Relaxed crystal structures

CdB2O4 (C2/c), relaxed in r2SCAN+rVV10:
{"group": "C2/c", "cell": {"a": 12.139, "b": 4.27, "c": 5.806, "beta": 104.93}, "sites": [["Cd", "4e", 0, 0.2781, 0.25], ["B", "8f", 0.1924, 0.8304, 0.2086], ["O", "8f", 0.0854, 0.7294, 0.1335], ["O", "8f", 0.2087, 0.1535, 0.2284]]}

CdV2O6 (C2/m), relaxed in r2SCAN+rVV10:
{"group": "C2/m", "cell": {"a": 9.344, "b": 3.534, "c": 6.923, "beta": 112.93}, "sites": [["Cd", "2a", 0, 0, 0], ["V", "4i", 0.1838, 0, 0.6376], ["O", "4i", 0.0256, 0, 0.6949], ["O", "4i", 0.3322, 0, 0.8724], ["O", "4i", 0.3063, 0, 0.437]]}

CdV2O6 (Cmce), relaxed in r2SCAN+rVV10:
{"group": "Cmce", "cell": {"a": 3.565, "b": 9.881, "c": 13.928}, "sites": [["Cd", "4a", 0, 0, 0], ["V", "8f", 0, 0.2851, 0.1606], ["O", "8f", 0, 0.1256, 0.1321], ["O", "8f", 0, 0.3791, 0.0598], ["O", "8f", 0, 0.3152, 0.3032]]}
